Relaxed structures from a DFT study of Zr(NEtMe)4 adsorbed on TiN(111), with a full layer of O in the places of the next N, and H on one O in three

They can include metastable forms and reference structures, such as a clean host or a free molecule. Learned potentials proposed many of the starting structures, and made any amorphous part.

A slab (C12H39N67O42Ti84Zr), relaxed in vdW-DF2 with the first 84 atoms held:
245
Lattice="14.0279 0 0 -7.014 12.1485 0 0 0 34.8432" pbc="T T F"
O 4.676 0 5.124
O 1.669 0.579 5.124
O 12.692 1.157 5.124
O 9.686 1.736 5.124
O 6.68 2.314 5.124
O 3.674 2.892 5.124
O 0.668 3.471 5.124
O -2.338 4.049 5.124
O 8.684 4.628 5.124
O 5.678 5.206 5.124
O 2.672 5.785 5.124
O -0.334 6.364 5.124
O -3.34 6.942 5.124
O 7.682 7.52 5.124
O 4.676 8.099 5.124
O 1.67 8.677 5.124
O -1.336 9.256 5.124
O -4.342 9.835 5.124
O 6.68 10.413 5.124
O 3.674 10.992 5.124
O 0.668 11.57 5.124
Ti 9.352 0 6.098
Ti 6.346 0.579 6.098
Ti 3.34 1.157 6.098
Ti 0.334 1.736 6.098
Ti 11.356 2.314 6.098
Ti 8.35 2.892 6.098
Ti 5.344 3.471 6.098
Ti 2.338 4.049 6.098
Ti -0.668 4.628 6.098
Ti 10.354 5.206 6.098
Ti 7.348 5.785 6.098
Ti 4.342 6.364 6.098
Ti 1.336 6.942 6.098
Ti -1.67 7.52 6.098
Ti -4.676 8.099 6.098
Ti 6.346 8.677 6.098
Ti 3.34 9.256 6.098
Ti 0.334 9.835 6.098
Ti -2.672 10.413 6.098
Ti -5.678 10.992 6.098
Ti 5.344 11.57 6.098
N 0 0 7.348
N 11.022 0.579 7.348
N 8.016 1.157 7.348
N 5.01 1.736 7.348
N 2.005 2.314 7.348
N -1.002 2.892 7.348
N 10.02 3.471 7.348
N 7.014 4.049 7.348
N 4.008 4.628 7.348
N 1.002 5.206 7.348
N -2.004 5.785 7.348
N 9.018 6.364 7.348
N 6.013 6.942 7.348
N 3.006 7.52 7.348
N 0 8.099 7.348
N -3.006 8.677 7.348
N 8.016 9.256 7.348
N 5.01 9.835 7.348
N 2.005 10.413 7.348
N -1.002 10.992 7.348
N -4.008 11.57 7.348
Ti 4.676 0 8.597
Ti 1.669 0.579 8.597
Ti 12.692 1.157 8.597
Ti 9.686 1.736 8.597
Ti 6.68 2.314 8.597
Ti 3.674 2.892 8.597
Ti 0.668 3.471 8.597
Ti -2.338 4.049 8.597
Ti 8.684 4.628 8.597
Ti 5.678 5.206 8.597
Ti 2.672 5.785 8.597
Ti -0.334 6.364 8.597
Ti -3.34 6.942 8.597
Ti 7.682 7.52 8.597
Ti 4.676 8.099 8.597
Ti 1.67 8.677 8.597
Ti -1.336 9.256 8.597
Ti -4.342 9.835 8.597
Ti 6.68 10.413 8.597
Ti 3.674 10.992 8.597
Ti 0.668 11.57 8.597
N 9.351 0.002 9.85
N 6.353 0.579 9.85
N 3.341 1.152 9.849
N 8.352 2.888 9.849
N 4.344 6.359 9.85
N 1.335 6.943 9.85
N -4.674 8.094 9.85
N 3.347 9.256 9.85
N -2.674 10.415 9.849
N -5.671 10.992 9.85
N 0.333 1.738 9.851
N 11.363 2.315 9.851
N 5.342 3.473 9.851
N 2.346 4.05 9.851
N -0.666 4.623 9.85
N 10.353 5.208 9.85
N 7.355 5.786 9.85
N -1.663 7.521 9.851
N 6.345 8.68 9.851
N 0.335 9.829 9.85
N 5.346 11.565 9.85
Ti 11.028 0.577 11.095
Ti 8.021 1.156 11.127
Ti 5.013 1.734 11.095
Ti 2.011 2.313 11.097
Ti -0.997 2.892 11.129
Ti 10.026 3.469 11.095
Ti 7.019 4.048 11.095
Ti 4.014 4.631 11.126
Ti 1.008 5.203 11.096
Ti -2 5.783 11.096
Ti 9.023 6.363 11.128
Ti 6.018 6.939 11.095
Ti 3.011 7.519 11.096
Ti 0.008 8.095 11.125
Ti -2.999 8.676 11.096
Ti 8.02 9.256 11.095
Ti 5.012 9.833 11.126
Ti 2.009 10.409 11.094
Ti -0.998 10.988 11.094
Ti -4.004 11.569 11.127
Ti -7.009 12.144 11.095
N 1.682 0.571 12.362
N 12.698 1.165 12.365
N 9.681 1.73 12.363
N 6.691 2.306 12.361
N 3.678 2.898 12.366
N 0.662 3.467 12.365
N -2.326 4.04 12.366
N 8.69 4.637 12.366
N 5.672 5.201 12.365
N 2.684 5.775 12.366
N -0.328 6.372 12.365
N -3.345 6.936 12.364
N 7.692 7.511 12.363
N 4.682 8.108 12.366
N 1.663 8.672 12.365
N -1.327 9.249 12.365
N -4.335 9.843 12.361
N 6.677 10.409 12.365
N 3.688 10.981 12.365
N 0.674 11.577 12.361
N -2.345 12.143 12.361
Ti 6.26 0.547 13.575
Ti 3.359 1.225 13.592
Ti 0.407 1.675 13.572
Ti 11.268 2.281 13.583
Ti 8.37 2.983 13.578
Ti 5.414 3.406 13.572
Ti 2.252 4.013 13.584
Ti -0.646 4.72 13.581
Ti 10.429 5.144 13.58
Ti 7.26 5.751 13.585
Ti 4.362 6.454 13.58
Ti 1.411 6.881 13.579
Ti -1.757 7.492 13.581
Ti -4.655 8.186 13.571
Ti 6.424 8.617 13.577
Ti 3.252 9.225 13.582
Ti 0.352 9.924 13.577
Ti -2.615 10.368 13.589
Ti -5.742 10.967 13.586
Ti 5.371 11.661 13.583
Ti 2.413 12.084 13.574
O 11.028 0.574 14.606
O 5.017 1.728 14.602
O 2.012 2.311 14.608
O 10.025 3.467 14.608
O 7.018 4.042 14.609
O 1.01 5.203 14.607
O -1.997 5.785 14.607
O 6.019 6.941 14.608
O 3.013 7.518 14.608
O -2.997 8.676 14.603
O 8.022 9.251 14.598
O 2.007 10.412 14.608
O -0.996 10.993 14.605
O -7.005 12.146 14.609
O 8.019 1.15 14.698
O -0.997 2.889 14.722
O 4.015 4.625 14.723
O 9.024 6.364 14.723
O 0.005 8.096 14.721
O 5.017 9.832 14.723
O -4 11.569 14.738
H 8.025 1.132 15.668
H -0.999 2.889 15.692
H 4.02 4.636 15.694
H 9.031 6.374 15.693
H 0.001 8.088 15.692
H 5.012 9.828 15.693
H -4.005 11.585 15.749
H 1.237 0.895 16.747
H -3.941 9.022 16.787
H -5.999 10.53 16.773
H 6.091 2.847 16.906
H -1.083 10.499 16.943
H 4.389 2.626 17.273
H 8.25 2.069 17.38
H -1.189 8.8 17.413
H 8.065 0.284 17.463
H 8.656 8.322 17.558
C -4.621 9.114 17.636
C -5.328 10.477 17.639
N -4.393 11.639 17.608
C 1.835 0.758 17.655
H 2.5 1.628 17.721
C 5.386 2.654 17.721
C -0.85 9.796 17.75
H 0.246 9.774 17.847
C 8.18 1.204 18.046
N 5.657 1.388 18.427
H 5.432 3.508 18.417
H 1.156 0.782 18.521
H -5.973 10.555 18.53
H 9.13 1.137 18.583
H -4.046 8.949 18.552
Zr -2.646 11.939 18.862
C 7.005 1.355 19.039
N -1.531 10.18 19.001
H 7.159 2.271 19.632
H 7.047 0.517 19.744
H -1.496 8.213 19.769
H 0.883 9.085 19.988
C -1.305 9.244 20.112
H -4.456 10.401 20.378
H 4.407 2.767 20.675
C 0.112 9.318 20.725
N 3.584 0.083 20.783
H -2.036 9.458 20.898
H 0.305 10.32 21.117
C -4.396 11.174 21.151
H -5.408 11.579 21.292
H 5.664 1.852 21.519
H 0.208 8.603 21.547
C 4.643 2.23 21.596
C 3.648 1.093 21.854
H 2.643 1.521 22.008
H -4.102 10.674 22.085
H 4.609 2.941 22.425
H 3.912 0.595 22.801

The free adsorbate (C12H32N4Zr), relaxed in rev-vdW-DF2:
49
C12H32N4Zr
Zr -0.386 -0.067 -0.035
C 2.41 2.33 -1.948
C 1.544 2.204 -0.69
N 0.19 1.71 -0.92
C -0.62 2.591 -1.741
H 2.47 1.37 -2.48
H 2.01 3.082 -2.643
H 3.431 2.639 -1.677
H 1.503 3.193 -0.183
H 2.047 1.52 0.019
H -1.656 2.224 -1.788
H -0.644 3.62 -1.327
H -0.258 2.667 -2.784
C 2.871 -1.614 1.839
C 1.659 -2.196 1.105
N 1.2 -1.389 -0.018
C 2.054 -1.486 -1.191
H 2.624 -0.623 2.249
H 3.738 -1.504 1.172
H 3.173 -2.267 2.673
H 1.901 -3.221 0.751
H 0.831 -2.304 1.825
H 3.086 -1.125 -1.009
H 1.644 -0.882 -2.017
H 2.127 -2.531 -1.555
C -0.062 2.455 2.498
C -0.883 1.254 2.942
N -0.933 0.201 1.948
C -1.661 -0.961 2.439
H -0.466 2.891 1.572
H 0.983 2.168 2.308
H -0.064 3.231 3.277
H -0.457 0.85 3.887
H -1.914 1.584 3.201
H -1.736 -1.743 1.661
H -2.698 -0.707 2.742
H -1.162 -1.419 3.318
C -1.135 -2.713 -2.329
C -2.364 -1.926 -1.898
N -2.043 -0.792 -1.054
C -3.229 -0.014 -0.73
H -1.426 -3.573 -2.949
H -0.577 -3.085 -1.457
H -0.455 -2.083 -2.923
H -3.073 -2.605 -1.373
H -2.907 -1.574 -2.802
H -4.007 -0.626 -0.228
H -3.693 0.433 -1.634
H -2.985 0.818 -0.043

The free adsorbate (C12H32N4Zr), relaxed in vdW-DF2:
49
C12H32N4Zr
Zr -0.396 -0.058 -0.037
C 2.427 2.37 -1.995
C 1.563 2.274 -0.718
N 0.198 1.749 -0.926
C -0.648 2.638 -1.739
H 2.508 1.396 -2.482
H 2.008 3.077 -2.714
H 3.434 2.713 -1.741
H 1.508 3.271 -0.249
H 2.076 1.624 0.001
H -1.671 2.26 -1.77
H -0.676 3.655 -1.315
H -0.301 2.724 -2.777
C 2.879 -1.645 1.874
C 1.667 -2.22 1.106
N 1.223 -1.391 -0.031
C 2.1 -1.51 -1.209
H 2.629 -0.665 2.29
H 3.749 -1.531 1.225
H 3.16 -2.307 2.697
H 1.912 -3.233 0.748
H 0.833 -2.329 1.806
H 3.125 -1.166 -1.012
H 1.71 -0.907 -2.034
H 2.158 -2.551 -1.559
C -0.004 2.454 2.541
C -0.855 1.259 2.989
N -0.958 0.195 1.98
C -1.722 -0.951 2.511
H -0.415 2.92 1.644
H 1.022 2.143 2.323
H 0.033 3.204 3.334
H -0.424 0.841 3.914
H -1.864 1.614 3.262
H -1.83 -1.735 1.753
H -2.736 -0.658 2.824
H -1.222 -1.4 3.382
C -1.127 -2.752 -2.347
C -2.372 -1.956 -1.937
N -2.075 -0.804 -1.074
C -3.302 -0.037 -0.785
H -1.413 -3.594 -2.981
H -0.6 -3.142 -1.473
H -0.431 -2.126 -2.912
H -3.084 -2.63 -1.43
H -2.887 -1.606 -2.847
H -4.071 -0.66 -0.302
H -3.743 0.385 -1.701
H -3.092 0.799 -0.107

A slab (C12H39N67O42Ti84Zr), relaxed in rev-vdW-DF2 with the first 84 atoms held:
245
Lattice="13.7076 0 0 -6.8538 11.8711 0 0 0 34.0476" pbc="T T F"
O 4.569 0 5.007
O 1.631 0.566 5.007
O 12.402 1.131 5.007
O 9.465 1.696 5.007
O 6.527 2.261 5.007
O 3.59 2.826 5.007
O 0.653 3.392 5.007
O -2.284 3.956 5.007
O 8.486 4.522 5.007
O 5.549 5.087 5.007
O 2.611 5.653 5.007
O -0.327 6.219 5.007
O -3.264 6.784 5.007
O 7.506 7.348 5.007
O 4.569 7.914 5.007
O 1.632 8.479 5.007
O -1.306 9.045 5.007
O -4.243 9.61 5.007
O 6.527 10.175 5.007
O 3.59 10.741 5.007
O 0.653 11.306 5.007
Ti 9.139 0 5.958
Ti 6.201 0.566 5.958
Ti 3.264 1.131 5.958
Ti 0.327 1.696 5.958
Ti 11.097 2.261 5.958
Ti 8.159 2.826 5.958
Ti 5.222 3.392 5.958
Ti 2.284 3.956 5.958
Ti -0.653 4.522 5.958
Ti 10.117 5.087 5.958
Ti 7.18 5.653 5.958
Ti 4.243 6.219 5.958
Ti 1.306 6.784 5.958
Ti -1.632 7.348 5.958
Ti -4.569 7.914 5.958
Ti 6.201 8.479 5.958
Ti 3.264 9.045 5.958
Ti 0.327 9.61 5.958
Ti -2.611 10.175 5.958
Ti -5.549 10.741 5.958
Ti 5.222 11.306 5.958
N 0 0 7.18
N 10.77 0.566 7.18
N 7.833 1.131 7.18
N 4.896 1.696 7.18
N 1.959 2.261 7.18
N -0.979 2.826 7.18
N 9.791 3.392 7.18
N 6.854 3.956 7.18
N 3.917 4.522 7.18
N 0.979 5.087 7.18
N -1.959 5.653 7.18
N 8.812 6.219 7.18
N 5.875 6.784 7.18
N 2.937 7.348 7.18
N 0 7.914 7.18
N -2.937 8.479 7.18
N 7.833 9.045 7.18
N 4.896 9.61 7.18
N 1.959 10.175 7.18
N -0.979 10.741 7.18
N -3.917 11.306 7.18
Ti 4.569 0 8.401
Ti 1.631 0.566 8.401
Ti 12.402 1.131 8.401
Ti 9.465 1.696 8.401
Ti 6.527 2.261 8.401
Ti 3.59 2.826 8.401
Ti 0.653 3.392 8.401
Ti -2.284 3.956 8.401
Ti 8.486 4.522 8.401
Ti 5.549 5.087 8.401
Ti 2.611 5.653 8.401
Ti -0.327 6.219 8.401
Ti -3.264 6.784 8.401
Ti 7.506 7.348 8.401
Ti 4.569 7.914 8.401
Ti 1.632 8.479 8.401
Ti -1.306 9.045 8.401
Ti -4.243 9.61 8.401
Ti 6.527 10.175 8.401
Ti 3.59 10.741 8.401
Ti 0.653 11.306 8.401
N 6.21 0.568 9.627
N 3.265 1.127 9.627
N 0.322 1.699 9.627
N 11.1 2.26 9.628
N 8.162 2.827 9.628
N 5.223 3.393 9.626
N 2.289 3.956 9.623
N -0.648 4.522 9.629
N 10.122 5.086 9.628
N 7.183 5.653 9.629
N 4.245 6.215 9.626
N 1.306 6.784 9.626
N -1.627 7.348 9.626
N 9.14 7.906 9.625
N 6.203 8.481 9.622
N 3.268 9.043 9.627
N 0.327 9.608 9.622
N -2.612 10.177 9.627
N -5.542 10.741 9.628
N 5.223 11.303 9.624
N 2.285 11.87 9.628
Ti 0.004 0.002 10.845
Ti 10.775 0.571 10.848
Ti 4.906 1.691 10.846
Ti 1.952 2.257 10.847
Ti 6.863 3.95 10.849
Ti -1.959 5.649 10.848
Ti 2.942 7.343 10.836
Ti -2.937 8.474 10.846
Ti 7.847 9.037 10.845
Ti 1.957 10.17 10.849
Ti -0.974 10.747 10.848
Ti 7.848 1.131 10.861
Ti -0.977 2.834 10.863
Ti 9.796 3.39 10.862
Ti 3.92 4.527 10.868
Ti 0.992 5.083 10.856
Ti 8.815 6.209 10.861
Ti 5.878 6.787 10.851
Ti 0.011 7.913 10.868
Ti 4.898 9.604 10.867
Ti -3.911 11.306 10.871
N 1.644 0.554 12.081
N 12.405 1.127 12.089
N 9.451 1.686 12.088
N 6.531 2.258 12.09
N 3.597 2.833 12.068
N 0.65 3.388 12.086
N -2.263 3.944 12.09
N 8.492 4.54 12.089
N 5.543 5.083 12.071
N 2.614 5.659 12.075
N -0.318 6.225 12.072
N -3.26 6.782 12.088
N 7.515 7.345 12.083
N 4.57 7.905 12.072
N 1.639 8.476 12.074
N -1.294 9.037 12.068
N -4.237 9.62 12.081
N 6.522 10.171 12.067
N 3.599 10.733 12.069
N 0.656 11.309 12.085
N -2.293 11.868 12.081
Ti 3.252 9.044 13.25
Ti 6.127 0.537 13.262
Ti 3.283 1.212 13.263
Ti 0.389 1.643 13.255
Ti 11.018 2.224 13.265
Ti 8.174 2.912 13.265
Ti 5.239 3.376 13.303
Ti 2.26 3.954 13.267
Ti -0.616 4.598 13.271
Ti 10.194 5.036 13.262
Ti 7.103 5.638 13.266
Ti 4.258 6.223 13.259
Ti 1.307 6.766 13.26
Ti -1.652 7.349 13.299
Ti -4.551 7.991 13.26
Ti 6.224 8.463 13.277
Ti 0.336 9.635 13.284
Ti -2.546 10.122 13.255
Ti -5.625 10.71 13.262
Ti 5.228 11.32 13.307
Ti 2.34 11.804 13.264
O 10.776 0.548 14.308
O 4.902 1.696 14.306
O 1.963 2.262 14.294
O 9.799 3.39 14.303
O 6.849 3.961 14.31
O 3.915 4.51 14.288
O 1.014 5.097 14.343
O -1.941 5.657 14.306
O 5.872 6.795 14.318
O 0.005 7.923 14.29
O -2.928 8.476 14.304
O 7.835 9.037 14.301
O 4.908 9.6 14.274
O 1.958 10.153 14.315
O -0.969 10.735 14.301
O -6.851 11.867 14.303
O 7.838 1.129 14.408
O -0.975 2.82 14.412
O 8.82 6.215 14.409
O -3.912 11.303 14.404
O 2.959 7.362 14.618
H 7.833 1.146 15.379
H -1.005 2.783 15.383
H 8.846 6.206 15.38
H -3.911 11.295 15.376
H 4.521 9.019 15.666
H 3.626 4.695 15.764
H 0.412 7.873 15.755
H 1.708 3.078 16.296
H -1.475 9.38 16.344
H 5.4 6.141 16.362
H 2.692 10.152 16.392
H 6.515 10.55 16.421
H 0.146 5.574 16.484
H -1.257 6.628 16.521
H 6.23 8.05 16.566
H 5.715 4.446 16.66
Zr 2.832 7.103 16.674
N 4.315 8.852 16.696
N 3.659 4.992 16.805
N 0.617 7.621 16.787
H 4.179 10.983 16.799
C 5.1 5.295 17.005
C -0.281 6.451 16.995
C 3.577 10.096 17.046
H 4 2.995 17.317
C 5.697 8.71 17.267
H 0.863 9.64 17.277
C 1.873 3.288 17.363
C -1.242 9.22 17.406
C 6.476 10.015 17.381
C 3.287 3.79 17.603
C 0.216 8.809 17.594
H 1.105 3.99 17.717
H 7.512 9.774 17.666
H -1.939 8.473 17.812
H 1.733 2.345 17.913
H -1.416 10.167 17.939
H 5.297 5.516 18.062
H -0.417 6.252 18.067
H 3.28 10.124 18.1
H 5.648 8.198 18.237
H 6.063 10.685 18.151
H 1.65 5.776 18.503
H 3.465 4.018 18.666
H 0.438 8.601 18.653
N 3.037 7.371 18.751
C 2.118 6.383 19.299
H 4.163 9.01 19.404
C 3.621 8.157 19.827
H 1.288 6.855 19.866
H 2.61 5.654 19.968
H 5.411 6.952 20.155
H 2.808 8.586 20.453
C 4.584 7.384 20.738
H 4.084 6.567 21.277
H 5.014 8.062 21.491

A slab (C12H39N67O42Ti84Zr), relaxed in vdW-DF2 with the first 84 atoms held:
245
Lattice="14.0279 0 0 -7.014 12.1485 0 0 0 34.8432" pbc="T T F"
O 4.676 0 5.124
O 1.669 0.579 5.124
O 12.692 1.157 5.124
O 9.686 1.736 5.124
O 6.68 2.314 5.124
O 3.674 2.892 5.124
O 0.668 3.471 5.124
O -2.338 4.049 5.124
O 8.684 4.628 5.124
O 5.678 5.206 5.124
O 2.672 5.785 5.124
O -0.334 6.364 5.124
O -3.34 6.942 5.124
O 7.682 7.52 5.124
O 4.676 8.099 5.124
O 1.67 8.677 5.124
O -1.336 9.256 5.124
O -4.342 9.835 5.124
O 6.68 10.413 5.124
O 3.674 10.992 5.124
O 0.668 11.57 5.124
Ti 9.352 0 6.098
Ti 6.346 0.579 6.098
Ti 3.34 1.157 6.098
Ti 0.334 1.736 6.098
Ti 11.356 2.314 6.098
Ti 8.35 2.892 6.098
Ti 5.344 3.471 6.098
Ti 2.338 4.049 6.098
Ti -0.668 4.628 6.098
Ti 10.354 5.206 6.098
Ti 7.348 5.785 6.098
Ti 4.342 6.364 6.098
Ti 1.336 6.942 6.098
Ti -1.67 7.52 6.098
Ti -4.676 8.099 6.098
Ti 6.346 8.677 6.098
Ti 3.34 9.256 6.098
Ti 0.334 9.835 6.098
Ti -2.672 10.413 6.098
Ti -5.678 10.992 6.098
Ti 5.344 11.57 6.098
N 0 0 7.348
N 11.022 0.579 7.348
N 8.016 1.157 7.348
N 5.01 1.736 7.348
N 2.005 2.314 7.348
N -1.002 2.892 7.348
N 10.02 3.471 7.348
N 7.014 4.049 7.348
N 4.008 4.628 7.348
N 1.002 5.206 7.348
N -2.004 5.785 7.348
N 9.018 6.364 7.348
N 6.013 6.942 7.348
N 3.006 7.52 7.348
N 0 8.099 7.348
N -3.006 8.677 7.348
N 8.016 9.256 7.348
N 5.01 9.835 7.348
N 2.005 10.413 7.348
N -1.002 10.992 7.348
N -4.008 11.57 7.348
Ti 4.676 0 8.597
Ti 1.669 0.579 8.597
Ti 12.692 1.157 8.597
Ti 9.686 1.736 8.597
Ti 6.68 2.314 8.597
Ti 3.674 2.892 8.597
Ti 0.668 3.471 8.597
Ti -2.338 4.049 8.597
Ti 8.684 4.628 8.597
Ti 5.678 5.206 8.597
Ti 2.672 5.785 8.597
Ti -0.334 6.364 8.597
Ti -3.34 6.942 8.597
Ti 7.682 7.52 8.597
Ti 4.676 8.099 8.597
Ti 1.67 8.677 8.597
Ti -1.336 9.256 8.597
Ti -4.342 9.835 8.597
Ti 6.68 10.413 8.597
Ti 3.674 10.992 8.597
Ti 0.668 11.57 8.597
N 5.345 3.472 9.849
N 2.343 4.048 9.847
N -1.665 7.521 9.848
N 6.348 8.68 9.846
N 0.334 9.832 9.846
N 5.346 11.567 9.847
N 6.357 0.582 9.852
N 3.342 1.153 9.852
N 0.328 1.74 9.851
N 11.359 2.312 9.853
N 8.352 2.892 9.852
N -0.663 4.628 9.853
N 10.358 5.206 9.853
N 7.35 5.786 9.853
N 4.343 6.36 9.85
N 1.336 6.944 9.851
N 9.354 8.089 9.85
N 3.345 9.254 9.851
N -2.673 10.415 9.851
N -5.672 10.992 9.852
N 2.339 12.146 9.853
Ti 0.003 0.005 11.091
Ti 11.03 0.586 11.094
Ti 8.039 1.155 11.117
Ti 5.023 1.73 11.094
Ti 1.994 2.309 11.093
Ti -1.003 2.907 11.118
Ti 10.024 3.47 11.111
Ti 7.024 4.038 11.093
Ti 4.014 4.63 11.129
Ti 1.018 5.201 11.104
Ti -2.007 5.783 11.093
Ti 9.016 6.348 11.117
Ti 6.013 6.949 11.1
Ti 3.01 7.514 11.078
Ti 0.01 8.099 11.129
Ti -3.008 8.67 11.093
Ti 8.032 9.245 11.092
Ti 5.011 9.829 11.128
Ti 2.002 10.406 11.099
Ti -0.994 11.001 11.095
Ti -4.003 11.57 11.133
N 3.68 2.897 12.348
N -1.326 9.251 12.348
N 6.677 10.408 12.346
N 3.681 10.986 12.349
N 1.681 0.569 12.363
N 12.695 1.153 12.37
N 9.673 1.725 12.372
N 6.682 2.313 12.371
N 0.668 3.469 12.368
N -2.318 4.037 12.372
N 8.689 4.645 12.372
N 5.674 5.204 12.351
N 2.671 5.795 12.355
N -0.326 6.368 12.351
N -3.335 6.942 12.37
N 7.688 7.519 12.366
N 4.673 8.085 12.354
N 1.683 8.673 12.356
N -4.336 9.843 12.363
N 0.671 11.57 12.368
N -2.345 12.146 12.364
Ti 6.261 0.548 13.574
Ti 3.361 1.253 13.573
Ti 0.405 1.675 13.567
Ti 11.264 2.268 13.579
Ti 8.361 2.995 13.578
Ti 5.357 3.46 13.633
Ti 2.311 4.049 13.591
Ti -0.626 4.714 13.58
Ti 10.445 5.149 13.575
Ti 7.257 5.772 13.574
Ti 4.351 6.373 13.574
Ti 1.334 6.926 13.574
Ti -1.689 7.522 13.625
Ti -4.656 8.188 13.573
Ti 6.37 8.659 13.602
Ti 3.328 9.253 13.56
Ti 0.346 9.862 13.609
Ti -2.598 10.352 13.565
Ti -5.767 10.958 13.571
Ti 5.348 11.584 13.63
Ti 2.398 12.067 13.576
O 11.031 0.557 14.621
O 5.018 1.739 14.617
O 2.006 2.316 14.605
O 10.026 3.47 14.611
O 7.004 4.054 14.622
O 4.008 4.614 14.591
O -1.985 5.794 14.619
O 6.01 6.958 14.629
O 0.002 8.109 14.59
O -2.997 8.672 14.616
O 8.016 9.246 14.613
O 5.025 9.829 14.578
O 2.003 10.387 14.633
O -0.989 10.987 14.612
O 7.013 12.145 14.613
O 8.022 1.157 14.722
O -0.998 2.888 14.726
O 1.036 5.215 14.651
O 9.026 6.36 14.723
O -4.004 11.568 14.719
O 3.036 7.529 14.974
H 8.015 1.172 15.691
H -1.016 2.858 15.694
H 9.048 6.354 15.691
H -4.002 11.561 15.688
H 4.57 9.334 16.089
H 3.823 4.859 16.21
H 0.427 8.045 16.182
H 1.999 3.129 16.706
H -1.366 9.712 16.73
H 6.648 10.836 16.749
H 5.66 6.284 16.771
H 0.127 5.729 16.851
H 2.735 10.504 16.89
H -1.265 6.785 16.958
H 6.289 8.338 16.998
H 5.931 4.596 17.137
Zr 2.927 7.331 17.064
N 4.379 9.19 17.104
N 3.872 5.186 17.207
N 0.629 7.775 17.178
H 4.245 11.333 17.18
C 5.34 5.47 17.424
C -0.283 6.585 17.386
C 3.655 10.464 17.474
C 2.073 3.455 17.745
C 5.791 9.04 17.669
C 6.613 10.339 17.719
C -1.208 9.46 17.779
H 0.925 9.771 17.781
H 4.207 3.215 17.87
H 1.285 4.185 17.94
C 0.229 8.967 18.024
H 7.638 10.079 17.996
C 3.468 4.002 18.059
H -1.952 8.72 18.079
H 1.884 2.589 18.385
H -0.377 6.371 18.45
H -1.372 10.362 18.374
H 5.511 5.72 18.472
H 3.435 10.505 18.538
H 6.231 11.038 18.466
H 5.737 8.587 18.656
H 3.562 4.297 19.106
H 1.633 5.889 19.13
H 0.383 8.699 19.072
N 3.033 7.502 19.219
H 4.132 9.196 19.814
C 2.124 6.527 19.865
C 3.655 8.332 20.269
H 1.331 7.036 20.437
H 5.516 7.206 20.513
H 2.647 5.856 20.557
H 2.87 8.728 20.935
C 4.711 7.603 21.136
H 4.28 6.774 21.7
H 5.148 8.3 21.855
